Relaxed structures: P63/mmc Sr(0001) on P21/c LaVO4(001)

6 cells of Sr(0001) on 2 of LaVO4(001), with [1-100] along [010]; the film is strained by +4.6% and −2.0% in the plane and −0.5% along its normal. The learned potential PET-MAD placed the film on the substrate, for up to three pairs of terminations. DFT then relaxed up to 6 Å on each side of the interface, with the rest of the substrate held and the rest of the film rigid, and the same atoms of each slab alone.

The interface (La24O96Sr24V24), relaxed in r2SCAN+rVV10:
168
Lattice="0 7.2579 0 -13.4141 0 0 0 0 46.08" pbc="T T F"
O -9.615 4.621 7.119
O -2.908 4.621 7.119
O -10.059 1.456 7.711
O -3.353 1.456 7.711
O -11.97 6.176 7.789
O -5.263 6.176 7.789
V -10.929 4.872 8.155
V -4.222 4.872 8.155
O -12.114 3.582 8.342
O -5.407 3.582 8.342
La -7.655 4.83 8.53
La -0.949 4.83 8.53
O -7.776 7.222 8.569
O -1.069 7.222 8.569
La -12.22 1.166 8.879
V -8.955 1.186 8.913
La -5.513 1.166 8.879
V -2.248 1.186 8.913
O -7.934 2.527 9.31
O -1.227 2.527 9.31
O -9.994 5.187 9.573
O -3.287 5.187 9.573
O -9.979 0.877 10.254
O -3.272 0.877 10.254
O -12.345 6.583 10.534
O -5.638 6.583 10.534
O -12.535 2.116 11.114
O -5.827 2.116 11.114
O -7.681 4.795 11.06
O -0.974 4.795 11.06
V -6.739 6.089 11.709
V -0.032 6.089 11.709
La -10.132 6.136 11.803
La -3.425 6.136 11.803
O -10.279 3.654 12.043
O -3.572 3.654 12.043
O -7.886 0.034 12.124
O -1.179 0.034 12.124
La -8.073 2.502 12.201
La -1.366 2.502 12.201
V -11.45 2.448 12.387
V -4.743 2.448 12.387
O -12.362 5.652 12.929
O -5.655 5.652 12.929
O -10.515 1.128 12.952
O -3.808 1.128 12.952
O -12.544 2.857 13.613
O -5.837 2.857 13.613
O -8.12 4.401 13.833
O -1.413 4.401 13.833
O -8.302 1.606 14.517
O -1.595 1.606 14.517
O -10.15 6.13 14.493
O -3.442 6.13 14.493
V -9.198 4.827 15.075
V -2.491 4.827 15.075
La -12.588 4.766 15.235
La -5.881 4.766 15.235
O -12.753 7.24 15.378
O -6.046 7.24 15.378
O -10.358 3.611 15.456
O -3.652 3.611 15.456
La -10.524 1.137 15.599
La -3.817 1.137 15.599
V -7.207 1.198 15.76
V -0.5 1.198 15.76
O -12.962 2.501 16.342
O -6.255 2.501 16.342
O -8.102 5.235 16.318
O -1.395 5.235 16.318
O -8.284 0.772 17.002
O -1.577 0.772 17.002
O -10.567 6.486 17.222
O -3.86 6.486 17.222
O -10.749 2.023 17.906
O -4.042 2.023 17.906
O -12.597 4.757 17.882
O -5.89 4.757 17.882
V -11.645 6.06 18.464
V -4.938 6.06 18.464
La -8.328 6.121 18.625
La -1.621 6.121 18.625
O -12.806 0.018 18.846
O -6.099 0.018 18.846
O -8.493 3.647 18.768
O -1.786 3.647 18.768
La -12.971 2.492 18.988
La -6.264 2.492 18.988
V -9.654 2.431 19.149
V -2.947 2.431 19.149
O -8.702 1.128 19.731
O -1.995 1.128 19.731
O -10.55 5.652 19.707
O -3.842 5.652 19.707
O -10.732 2.857 20.391
O -4.025 2.857 20.391
O -13.014 4.401 20.611
O -6.307 4.401 20.611
O -13.197 1.606 21.295
O -6.49 1.606 21.295
O -8.337 6.13 21.271
O -1.63 6.13 21.271
La -10.695 4.82 21.903
V -7.362 4.839 21.85
V -0.628 4.847 21.884
La -3.989 4.821 21.987
O -10.794 0.033 22.169
O -4.15 0.007 22.232
O -8.507 3.618 22.27
O -1.782 3.636 22.257
La -1.929 1.114 22.369
V -11.984 1.252 22.441
La -8.641 1.169 22.525
V -5.33 1.245 22.469
O -4.417 2.63 23.023
O -11.035 2.619 23.079
O -12.851 5.178 23.148
O -6.293 5.288 23.113
O -6.375 0.957 23.846
O -12.919 0.93 23.905
O -1.94 6.428 24.103
O -8.886 6.518 24.352
O -2.304 2.03 24.579
O -4.174 4.866 24.819
O -9.06 2.311 24.997
La -13.282 6.111 25.334
La -6.537 6.244 25.312
La -11.522 2.507 25.361
La -4.604 2.51 25.375
V -3.135 6.152 25.355
O -10.939 4.854 25.797
V -9.871 6.289 25.781
O -4.319 0.099 25.93
V -1.356 2.259 25.989
O -0.291 3.694 25.986
O -6.579 3.847 26.095
V -7.842 2.555 26.182
O -11.032 0.277 26.277
O -6.881 1.141 26.523
O -0.299 1.006 26.607
O -2.121 5.961 26.789
O -2.725 2.506 27.128
O -8.714 6.033 27.096
O -8.511 2.885 27.801
Sr -3.406 0.411 28.282
Sr -1.526 4.261 28.393
Sr -10.224 4.402 28.444
Sr -12.415 0.64 28.604
Sr -6.439 4.151 28.642
Sr -8.083 0.591 28.659
Sr -3.71 3.135 31.958
Sr -12.621 3.187 31.97
Sr -5.858 6.783 32.002
Sr -1.416 6.79 32.047
Sr -10.345 6.765 32.123
Sr -8.192 3.155 32.199
Sr -12.619 0.328 35.589
Sr -8.148 0.328 35.589
Sr -3.676 0.328 35.589
Sr -10.383 3.957 35.589
Sr -5.912 3.957 35.589
Sr -1.441 3.957 35.589
Sr -12.608 2.915 38.999
Sr -8.137 2.915 38.999
Sr -3.666 2.915 38.999
Sr -10.373 6.544 38.999
Sr -5.901 6.544 38.999
Sr -1.43 6.544 38.999

The strained slab of P63/mmc Sr(0001) alone (Sr24), relaxed in r2SCAN+rVV10:
24
Lattice="0 7.2579 0 -13.4141 0 0 0 0 24" pbc="T T F"
Sr -12.601 0.492 6.845
Sr -8.129 0.493 6.84
Sr -3.657 0.492 6.842
Sr -10.361 4.12 6.844
Sr -5.895 4.12 6.84
Sr -1.42 4.119 6.842
Sr -12.611 3.109 10.259
Sr -8.138 3.104 10.261
Sr -3.668 3.11 10.259
Sr -10.375 6.736 10.26
Sr -5.907 6.734 10.261
Sr -1.434 6.739 10.261
Sr -12.612 0.409 13.751
Sr -8.141 0.409 13.751
Sr -3.67 0.409 13.751
Sr -10.377 4.038 13.751
Sr -5.905 4.038 13.751
Sr -1.434 4.038 13.751
Sr -12.602 2.997 17.16
Sr -8.13 2.997 17.16
Sr -3.659 2.997 17.16
Sr -10.366 6.625 17.16
Sr -5.895 6.625 17.16
Sr -1.423 6.625 17.16
